Relaxed structures: Fm-3m Pt(100) on Fm-3m NbN(100)

5 cells of Pt(100) on 4 of NbN(100), with [031] along [011]; the film is strained by +0.1% and +0.1% in the plane and −0.1% along its normal. The learned potential PET-MAD placed the film on the substrate, for up to three pairs of terminations. DFT then relaxed up to 6 Å on each side of the interface, with the rest of the substrate held and the rest of the film rigid, and the same atoms of each slab alone.

The interface (N24Nb24Pt30), relaxed in r2SCAN+rVV10:
78
Lattice="6.2286 0 0 0 6.2286 0 0 0 38.4" pbc="T T F"
N 0.008 0.002 7.446
N 3.122 0.002 7.446
N 0.008 3.116 7.446
N 3.122 3.116 7.446
Nb 1.563 1.558 7.722
Nb 4.677 1.558 7.722
Nb 1.563 4.672 7.722
Nb 4.677 4.672 7.722
Nb 0.001 0.001 9.644
Nb 3.115 0.001 9.644
Nb 0.001 3.116 9.644
Nb 3.115 3.116 9.644
N 1.558 1.559 9.832
N 4.673 1.559 9.832
N 1.558 4.673 9.832
N 4.673 4.673 9.832
N 0 0 11.998
N 3.114 0 11.998
Nb 1.557 1.557 11.998
Nb 4.671 1.557 11.998
N 0 3.114 11.998
N 3.114 3.114 11.998
Nb 1.557 4.671 11.998
Nb 4.671 4.671 11.998
N 1.379 1.557 14.096
N 4.85 1.555 14.101
N 1.74 4.671 14.094
N 4.493 4.675 14.099
Nb 3.114 0.17 14.234
Nb 3.118 2.934 14.204
Nb 0 3.299 14.207
Nb 0.004 6.058 14.214
Nb 1.629 1.541 16.268
Nb 4.613 1.528 16.269
Nb 1.511 4.697 16.268
Nb 4.712 4.683 16.27
N 0.005 3.088 16.432
N 0.001 0.033 16.48
N 3.117 3.139 16.462
N 3.116 6.196 16.527
N 4.704 1.516 18.404
N 1.609 1.599 18.405
N 4.643 4.625 18.401
N 1.507 4.71 18.403
Nb 0.002 3.12 18.809
Nb 3.117 3.106 18.847
Nb 0.005 6.227 18.85
Nb 3.117 6.226 19.03
Pt 1.252 0.54 21.088
Pt 3.678 1.858 21.087
Pt 2.569 4.343 21.083
Pt 4.994 5.659 21.085
Pt 0.01 3.096 21.177
Pt 5.608 1.228 23.136
Pt 1.882 2.469 23.134
Pt 4.369 3.729 23.135
Pt 0.641 4.968 23.134
Pt 3.125 6.212 23.142
Pt 1.256 0.603 25.105
Pt 3.744 1.853 25.106
Pt 0.012 3.098 25.082
Pt 2.506 4.344 25.105
Pt 4.995 5.593 25.106
Pt 5.617 1.23 27.04
Pt 1.88 2.475 27.04
Pt 4.371 3.721 27.04
Pt 0.634 4.967 27.04
Pt 3.125 6.213 27.04
Pt 1.257 0.606 28.998
Pt 3.749 1.852 28.998
Pt 0.012 3.097 28.998
Pt 2.503 4.343 28.998
Pt 4.995 5.589 28.998
Pt 5.616 1.23 30.908
Pt 1.879 2.476 30.908
Pt 4.37 3.721 30.908
Pt 0.633 4.967 30.908
Pt 3.124 6.213 30.908

The strained slab of Fm-3m Pt(100) alone (Pt30), relaxed in r2SCAN+rVV10:
30
Lattice="6.2286 0 0 0 6.2286 0 0 0 23.04" pbc="T T F"
Pt 1.251 0.614 6.677
Pt 3.742 1.861 6.676
Pt 0.005 3.106 6.677
Pt 2.497 4.352 6.677
Pt 4.988 5.596 6.676
Pt 5.61 1.235 8.583
Pt 1.872 2.481 8.583
Pt 4.364 3.726 8.584
Pt 0.627 4.972 8.583
Pt 3.119 6.218 8.584
Pt 1.246 0.612 10.541
Pt 3.738 1.858 10.541
Pt 0.001 3.104 10.541
Pt 2.492 4.349 10.541
Pt 4.982 5.595 10.54
Pt 5.607 1.235 12.497
Pt 1.87 2.481 12.497
Pt 4.361 3.727 12.497
Pt 0.624 4.973 12.497
Pt 3.116 6.218 12.497
Pt 1.247 0.612 14.455
Pt 3.739 1.857 14.455
Pt 0.002 3.103 14.455
Pt 2.493 4.349 14.455
Pt 4.985 5.595 14.455
Pt 5.606 1.236 16.364
Pt 1.869 2.481 16.364
Pt 4.36 3.727 16.364
Pt 0.623 4.973 16.364
Pt 3.115 6.218 16.364
